Relaxed crystal structures

Ho2S3 (Pnma), relaxed in r2SCAN:
{"group": "Pnma", "cell": {"a": 10.566, "b": 3.84, "c": 10.452}, "sites": [["Ho", "4c", 0.0103, 0.25, 0.1867], ["Ho", "4c", 0.1916, 0.25, 0.5042], ["S", "4c", 0.1187, 0.25, 0.9444], ["S", "4c", 0.2732, 0.25, 0.1944], ["S", "4c", 0.4537, 0.25, 0.8729]]}

Sm2S3 (Pnma), relaxed in r2SCAN:
{"group": "Pnma", "cell": {"a": 10.882, "b": 3.972, "c": 10.644}, "sites": [["Sm", "4c", 0.0094, 0.25, 0.1865], ["Sm", "4c", 0.1919, 0.25, 0.5047], ["S", "4c", 0.1198, 0.25, 0.9447], ["S", "4c", 0.2716, 0.25, 0.1977], ["S", "4c", 0.4539, 0.25, 0.8733]]}
